Relaxed structures: Cmcm YBO3(100) on Fm-3m PbSe(100)

2 cells of YBO3(100) on 6 of PbSe(100), with [001] along [011]; the film is strained by +0.0% and −1.4% in the plane and +0.8% along its normal. The learned potential PET-MAD placed the film on the substrate, for up to three pairs of terminations. DFT then relaxed up to 6 Å on each side of the interface, with the rest of the substrate held and the rest of the film rigid, and the same atoms of each slab alone.

The interface (48 B, 144 O, 48 Pb, 48 Se and 48 Y atoms), relaxed in r2SCAN+rVV10:
336
Lattice="8.6904 0 0 0 13.0356 0 0 0 60.48" pbc="T T F"
Pb 2.167 2.171 7.63
Pb 6.513 2.171 7.63
Se 4.343 4.338 7.609
Se 8.688 4.338 7.609
Pb 2.167 6.516 7.63
Pb 6.513 6.516 7.63
Se 4.343 8.683 7.609
Se 8.688 8.683 7.609
Pb 2.167 10.861 7.63
Pb 6.513 10.861 7.63
Se 4.343 13.028 7.609
Se 8.688 13.028 7.609
Pb 4.342 0 10.507
Pb 8.687 0 10.507
Se 2.168 2.169 10.514
Se 6.513 2.169 10.514
Pb 4.342 4.345 10.507
Pb 8.687 4.345 10.507
Se 2.168 6.514 10.514
Se 6.513 6.514 10.514
Pb 4.342 8.69 10.507
Pb 8.687 8.69 10.507
Se 2.168 10.859 10.514
Se 6.513 10.859 10.514
Se 0 0 13.716
Se 4.345 0 13.716
Pb 2.173 2.173 13.716
Pb 6.518 2.173 13.716
Se 0 4.345 13.716
Se 4.345 4.345 13.716
Pb 2.173 6.518 13.716
Pb 6.518 6.518 13.716
Se 0 8.69 13.716
Se 4.345 8.69 13.716
Pb 2.173 10.863 13.716
Pb 6.518 10.863 13.716
Pb 0 0 16.788
Pb 4.345 0 16.788
Se 2.173 2.173 16.788
Se 6.518 2.173 16.788
Pb 0 4.345 16.788
Pb 4.345 4.345 16.788
Se 2.173 6.518 16.788
Se 6.518 6.518 16.788
Pb 0 8.69 16.788
Pb 4.345 8.69 16.788
Se 2.173 10.863 16.788
Se 6.518 10.863 16.788
Se 0 0 19.861
Se 4.345 0 19.861
Pb 2.173 2.173 19.861
Pb 6.518 2.173 19.861
Se 0 4.345 19.861
Se 4.345 4.345 19.861
Pb 2.173 6.518 19.861
Pb 6.518 6.518 19.861
Se 0 8.69 19.861
Se 4.345 8.69 19.861
Pb 2.173 10.863 19.861
Pb 6.518 10.863 19.861
Pb 0 0 22.933
Pb 4.345 0 22.933
Se 2.173 2.173 22.933
Se 6.518 2.173 22.933
Pb 0 4.345 22.933
Pb 4.345 4.345 22.933
Se 2.173 6.518 22.933
Se 6.518 6.518 22.933
Pb 0 8.69 22.933
Pb 4.345 8.69 22.933
Se 2.173 10.863 22.933
Se 6.518 10.863 22.933
Pb 2.168 2.173 25.962
Pb 6.514 2.173 25.962
Se 4.342 4.353 26.029
Se 8.687 4.382 26.044
Se 4.342 13 26.044
Se 8.687 13.029 26.029
Pb 2.231 6.585 26.072
Pb 6.453 6.586 26.071
Se 4.342 8.718 26.121
Se 8.688 8.665 26.122
Pb 2.108 10.798 26.072
Pb 6.576 10.798 26.073
Se 2.169 2.173 28.809
Se 6.513 2.173 28.809
Pb 4.339 0.104 28.852
Pb 8.684 4.241 28.851
Pb 8.68 0.239 29.03
Pb 4.335 4.106 29.031
Se 2.21 6.388 29.132
Se 6.474 6.389 29.133
Se 2.129 10.991 29.134
Se 6.556 10.992 29.133
Pb 8.675 8.35 29.69
Pb 4.33 9.032 29.693
O 1.274 0.936 31.726
O 7.44 0.936 31.72
O 3.096 3.411 31.721
O 5.62 3.409 31.726
O 1.237 7.685 31.839
O 7.482 7.685 31.833
O 3.136 9.697 31.831
O 5.582 9.697 31.839
Y 2.191 5.513 31.949
Y 6.522 5.508 31.949
Y 2.176 11.873 31.948
Y 6.536 11.869 31.95
B 0.011 0.674 32.327
B 4.357 3.671 32.328
O 4.356 5.211 32.513
O 0.011 5.79 32.541
B 0.014 7.322 32.461
B 4.358 10.058 32.461
O 4.356 11.59 32.541
O 0.011 12.169 32.514
Y 2.183 2.173 33.52
Y 6.528 2.174 33.52
O 3.098 0.118 33.735
O 5.619 0.117 33.734
O 0.009 1.359 33.693
O 4.353 2.987 33.694
O 1.273 4.229 33.734
O 7.442 4.228 33.735
Y 2.182 8.69 33.745
Y 6.527 8.692 33.745
B 0.012 4.921 33.78
B 4.358 5.964 33.796
O 3.088 6.66 33.797
O 5.629 6.658 33.796
O 0.008 7.904 33.832
O 4.352 9.479 33.833
O 1.283 10.723 33.795
O 7.433 10.722 33.797
B 0.012 11.417 33.796
B 4.358 12.46 33.779
O 4.358 5.07 34.975
O 0.012 5.768 35.007
O 4.357 11.612 35.006
O 0.012 12.31 34.975
B 0.012 0.805 35.105
B 4.355 3.54 35.106
B 0.011 7.279 35.186
B 4.355 10.101 35.188
O 1.249 1.148 35.726
O 7.466 1.144 35.73
O 3.118 3.2 35.73
O 5.594 3.199 35.725
Y 2.194 5.402 35.732
Y 6.521 5.403 35.735
Y 2.176 11.98 35.732
Y 6.538 11.98 35.735
O 1.252 7.623 35.8
O 7.462 7.62 35.803
O 3.115 9.761 35.804
O 5.597 9.759 35.799
Y 2.183 2.172 37.516
Y 6.53 2.174 37.511
O 1.249 4.41 37.467
O 7.466 4.389 37.461
O 3.118 6.455 37.466
O 5.591 6.474 37.462
Y 2.183 8.69 37.516
Y 6.53 8.691 37.511
O 1.249 10.928 37.467
O 7.466 10.907 37.461
O 3.118 12.973 37.466
O 5.591 12.991 37.462
B 4.354 0.312 38.088
B 0.014 4.038 38.088
B 4.354 6.83 38.088
B 0.014 10.556 38.088
O 4.355 1.807 38.229
O 0.012 2.542 38.232
O 4.355 8.325 38.229
O 0.012 9.059 38.232
O 1.264 0.969 39.462
O 7.436 0.968 39.464
B 0.006 1.674 39.463
B 4.361 2.672 39.462
O 3.1 3.373 39.462
O 5.619 3.38 39.463
O 0.009 4.656 39.463
Y 2.184 5.431 39.463
Y 6.527 5.432 39.462
O 4.355 6.211 39.462
O 1.264 7.487 39.462
O 7.436 7.485 39.464
B 0.006 8.192 39.463
B 4.361 9.19 39.462
O 3.1 9.89 39.462
O 5.619 9.898 39.463
O 0.009 11.173 39.463
Y 2.184 11.949 39.463
Y 6.527 11.95 39.462
O 4.355 12.728 39.462
O 4.354 1.808 40.695
O 0.013 2.54 40.695
O 4.354 8.326 40.695
O 0.013 9.058 40.695
B 4.353 0.311 40.837
B 0.014 4.037 40.838
B 4.353 6.829 40.837
B 0.014 10.555 40.838
Y 2.183 2.172 41.41
Y 6.53 2.174 41.414
Y 2.183 8.689 41.41
Y 6.53 8.692 41.414
O 1.249 4.412 41.458
O 7.466 4.388 41.464
O 3.118 6.454 41.459
O 5.591 6.474 41.462
O 1.249 10.929 41.458
O 7.466 10.906 41.464
O 3.118 12.972 41.459
O 5.591 12.992 41.462
O 7.466 1.13 43.16
O 1.249 1.151 43.166
O 3.118 3.197 43.165
O 5.591 3.215 43.161
Y 2.183 5.431 43.215
Y 6.53 5.433 43.21
O 7.466 7.648 43.16
O 1.249 7.669 43.166
O 3.118 9.714 43.165
O 5.591 9.733 43.161
Y 2.183 11.949 43.215
Y 6.53 11.95 43.21
B 0.014 0.779 43.787
B 4.354 3.571 43.787
B 0.014 7.297 43.787
B 4.354 10.089 43.787
O 4.355 5.066 43.928
O 0.012 5.8 43.931
O 4.355 11.584 43.928
O 0.012 12.318 43.931
O 3.1 0.114 45.161
O 5.619 0.121 45.161
O 0.009 1.397 45.162
Y 2.184 2.172 45.162
Y 6.527 2.173 45.161
O 4.355 2.952 45.161
O 1.264 4.228 45.161
O 7.436 4.226 45.162
B 0.006 4.933 45.161
B 4.361 5.931 45.161
O 3.1 6.632 45.161
O 5.619 6.639 45.161
O 0.009 7.914 45.162
Y 2.184 8.69 45.162
Y 6.527 8.691 45.161
O 4.355 9.47 45.161
O 1.264 10.746 45.161
O 7.436 10.744 45.162
B 0.006 11.451 45.161
B 4.361 12.449 45.161
O 4.354 5.067 46.394
O 0.013 5.799 46.394
O 4.354 11.584 46.394
O 0.013 12.317 46.394
B 0.014 0.778 46.537
B 4.353 3.57 46.536
B 0.014 7.296 46.537
B 4.353 10.088 46.536
Y 2.183 5.43 47.109
Y 6.53 5.433 47.112
Y 2.183 11.948 47.109
Y 6.53 11.95 47.112
O 7.466 1.129 47.163
O 1.249 1.153 47.157
O 3.118 3.195 47.158
O 5.591 3.215 47.161
O 7.466 7.647 47.163
O 1.249 7.67 47.157
O 3.118 9.713 47.158
O 5.591 9.733 47.161
Y 2.183 2.173 48.872
Y 6.529 2.174 48.867
O 1.245 4.4 48.875
O 7.467 4.401 48.876
O 3.121 6.463 48.874
O 5.589 6.462 48.877
Y 2.183 8.691 48.872
Y 6.529 8.692 48.867
O 1.245 10.918 48.875
O 7.467 10.918 48.876
O 3.121 12.981 48.874
O 5.589 12.98 48.877
B 4.355 0.288 49.501
B 0.011 4.058 49.5
B 4.355 6.806 49.501
B 0.011 10.576 49.5
O 4.356 1.814 49.63
O 0.009 2.533 49.63
O 4.356 8.332 49.63
O 0.009 9.05 49.63
O 1.28 0.956 50.808
O 7.429 0.956 50.81
B 0.01 1.642 50.804
B 4.356 2.705 50.804
O 3.084 3.39 50.81
O 5.626 3.39 50.809
O 1.28 7.474 50.808
O 7.429 7.473 50.81
B 0.01 8.16 50.804
B 4.356 9.222 50.804
O 3.084 9.908 50.81
O 5.626 9.908 50.809
O 0.011 4.628 50.905
O 4.354 6.236 50.905
O 0.011 11.146 50.905
O 4.354 12.753 50.905
Y 2.183 5.434 51.049
Y 6.528 5.431 51.048
Y 6.528 11.949 51.048
Y 2.183 11.951 51.049
O 4.357 1.946 52.099
O 0.012 2.399 52.101
O 4.357 8.464 52.099
O 0.012 8.917 52.101
B 4.356 0.375 52.295
B 0.011 3.972 52.296
B 4.356 6.893 52.295
B 0.011 10.49 52.296
Y 2.183 2.174 52.534
Y 6.528 2.174 52.532
Y 2.183 8.692 52.534
Y 6.528 8.692 52.532
O 3.08 0.129 52.863
O 5.63 0.124 52.863
O 1.285 4.221 52.864
O 7.426 4.216 52.862
O 3.08 6.646 52.863
O 5.63 6.641 52.863
O 1.285 10.739 52.864
O 7.426 10.734 52.862

The strained slab of Cmcm YBO3(100) alone (48 B, 144 O and 48 Y atoms), relaxed in r2SCAN+rVV10:
240
Lattice="8.6904 0 0 0 13.0356 0 0 0 34.56" pbc="T T F"
O 1.286 0.971 6.739
O 7.424 0.97 6.74
O 3.079 3.376 6.739
O 5.631 3.375 6.74
O 1.286 7.487 6.739
O 7.424 7.485 6.739
O 3.079 9.896 6.739
O 5.631 9.895 6.739
Y 2.182 5.431 7.06
Y 6.529 5.43 7.06
Y 2.183 11.951 7.06
Y 6.527 11.951 7.06
B 0.01 0.719 7.307
B 4.355 3.627 7.306
B 0.01 7.236 7.305
B 4.355 10.145 7.305
O 4.356 5.193 7.508
O 0.01 5.669 7.507
O 4.355 11.712 7.507
O 0.01 12.188 7.508
Y 2.182 2.174 8.559
Y 6.527 2.173 8.56
Y 2.182 8.691 8.56
Y 6.527 8.691 8.559
O 0.01 1.375 8.7
O 4.354 2.971 8.7
O 0.01 7.892 8.698
O 4.354 9.489 8.698
O 3.084 0.129 8.787
O 5.626 0.129 8.788
O 1.28 4.217 8.787
O 7.429 4.217 8.787
B 0.01 4.907 8.793
B 4.356 5.957 8.793
O 3.085 6.647 8.786
O 5.626 6.646 8.788
O 1.28 10.735 8.787
O 7.429 10.735 8.787
B 0.009 11.425 8.793
B 4.355 12.474 8.793
O 4.355 5.071 9.97
O 0.01 5.793 9.97
O 4.355 11.588 9.97
O 0.009 12.31 9.971
B 0.011 0.804 10.101
B 4.354 3.542 10.101
B 0.011 7.322 10.1
B 4.354 10.059 10.1
O 1.247 1.142 10.725
O 7.465 1.142 10.724
O 3.119 3.204 10.725
O 5.591 3.203 10.723
Y 2.183 5.432 10.724
Y 6.527 5.432 10.727
O 1.247 7.661 10.723
O 7.465 7.66 10.723
O 3.118 9.721 10.724
O 5.591 9.721 10.723
Y 6.528 11.95 10.727
Y 2.183 11.95 10.724
O 1.248 4.41 12.439
O 7.465 4.389 12.433
O 3.117 6.455 12.438
O 5.59 6.474 12.434
O 1.248 10.928 12.439
O 7.465 10.907 12.433
O 3.117 12.973 12.438
O 5.59 12.991 12.434
Y 2.182 2.172 12.489
Y 6.529 2.174 12.483
Y 2.182 8.69 12.489
Y 6.529 8.691 12.483
B 4.353 0.312 13.06
B 0.013 4.038 13.06
B 4.353 6.83 13.06
B 0.013 10.556 13.06
O 4.354 1.807 13.201
O 0.012 2.542 13.204
O 4.354 8.325 13.201
O 0.012 9.059 13.204
O 1.263 0.969 14.434
O 7.435 0.968 14.436
B 0.005 1.674 14.435
B 4.36 2.672 14.434
O 3.099 3.373 14.434
O 5.618 3.38 14.435
O 0.008 4.656 14.435
Y 2.183 5.431 14.435
Y 6.527 5.432 14.434
O 4.355 6.211 14.435
O 1.263 7.487 14.434
O 7.435 7.485 14.436
B 0.005 8.192 14.435
B 4.36 9.19 14.434
O 3.099 9.89 14.434
O 5.618 9.898 14.435
O 0.008 11.173 14.435
Y 2.183 11.949 14.435
Y 6.527 11.95 14.434
O 4.355 12.728 14.435
O 4.353 1.808 15.667
O 0.013 2.54 15.667
O 4.353 8.326 15.667
O 0.013 9.058 15.667
B 4.353 0.311 15.809
B 0.013 4.037 15.81
B 4.353 6.829 15.809
B 0.013 10.555 15.81
Y 2.182 2.172 16.382
Y 6.529 2.174 16.386
O 1.248 4.412 16.43
O 7.465 4.388 16.436
O 3.118 6.454 16.431
O 5.59 6.474 16.434
Y 2.182 8.689 16.382
Y 6.529 8.692 16.386
O 1.248 10.929 16.43
O 7.465 10.906 16.436
O 3.118 12.972 16.431
O 5.59 12.992 16.434
O 7.465 1.13 18.132
O 1.248 1.151 18.138
O 3.117 3.197 18.137
O 5.59 3.215 18.133
O 7.465 7.648 18.132
O 1.248 7.669 18.138
O 3.117 9.714 18.137
O 5.59 9.733 18.133
Y 2.182 5.431 18.187
Y 6.529 5.433 18.182
Y 2.182 11.949 18.187
Y 6.529 11.95 18.182
B 0.013 0.779 18.759
B 4.353 3.571 18.759
B 0.013 7.297 18.759
B 4.353 10.089 18.759
O 4.354 5.066 18.9
O 0.012 5.8 18.903
O 4.354 11.584 18.9
O 0.012 12.318 18.903
O 3.099 0.114 20.133
O 5.618 0.121 20.134
O 0.008 1.397 20.134
Y 2.183 2.172 20.134
Y 6.527 2.173 20.133
O 4.355 2.952 20.134
O 1.263 4.228 20.133
O 7.435 4.226 20.134
B 0.005 4.933 20.134
B 4.36 5.931 20.133
O 3.099 6.632 20.133
O 5.618 6.639 20.134
O 0.008 7.914 20.134
Y 2.183 8.69 20.134
Y 6.527 8.691 20.133
O 4.355 9.47 20.134
O 1.263 10.746 20.133
O 7.435 10.744 20.134
B 0.005 11.451 20.134
B 4.36 12.449 20.133
O 4.353 5.067 21.366
O 0.013 5.799 21.366
O 4.353 11.584 21.366
O 0.013 12.317 21.366
B 0.013 0.778 21.509
B 4.353 3.57 21.508
B 0.013 7.296 21.509
B 4.353 10.088 21.508
O 7.465 1.129 22.135
O 1.248 1.153 22.129
O 3.118 3.195 22.13
O 5.59 3.215 22.133
Y 2.182 5.43 22.081
Y 6.529 5.433 22.085
O 7.465 7.647 22.135
O 1.248 7.67 22.129
O 3.118 9.713 22.13
O 5.59 9.733 22.133
Y 2.182 11.948 22.081
Y 6.529 11.95 22.085
Y 2.182 2.173 23.844
Y 6.528 2.174 23.839
O 1.245 4.4 23.847
O 7.467 4.401 23.848
O 3.12 6.463 23.846
O 5.588 6.462 23.849
Y 2.182 8.691 23.844
Y 6.528 8.692 23.839
O 1.245 10.918 23.847
O 7.467 10.918 23.848
O 3.12 12.981 23.846
O 5.588 12.98 23.849
B 4.355 0.288 24.473
B 0.011 4.058 24.472
B 4.355 6.806 24.473
B 0.011 10.576 24.472
O 4.355 1.814 24.602
O 0.009 2.533 24.602
O 4.355 8.332 24.602
O 0.009 9.05 24.602
O 1.28 0.956 25.78
O 7.428 0.956 25.782
B 0.009 1.642 25.776
B 4.355 2.705 25.776
O 3.083 3.39 25.782
O 5.625 3.39 25.781
O 1.28 7.474 25.78
O 7.428 7.473 25.782
B 0.009 8.16 25.776
B 4.355 9.222 25.776
O 3.083 9.908 25.782
O 5.625 9.908 25.781
O 0.01 4.628 25.877
O 4.354 6.236 25.877
O 0.01 11.146 25.877
O 4.354 12.753 25.877
Y 2.182 5.434 26.021
Y 6.528 5.431 26.02
Y 6.528 11.949 26.02
Y 2.182 11.951 26.021
O 4.356 1.946 27.071
O 0.011 2.399 27.073
O 4.356 8.464 27.071
O 0.011 8.917 27.073
B 4.356 0.375 27.267
B 0.011 3.972 27.268
B 4.356 6.893 27.267
B 0.011 10.49 27.268
Y 2.182 2.174 27.506
Y 6.527 2.174 27.504
Y 2.182 8.692 27.506
Y 6.527 8.692 27.504
O 3.08 0.129 27.835
O 5.629 0.124 27.835
O 1.285 4.221 27.836
O 7.425 4.216 27.834
O 3.08 6.646 27.835
O 5.629 6.641 27.835
O 1.285 10.739 27.836
O 7.425 10.734 27.834
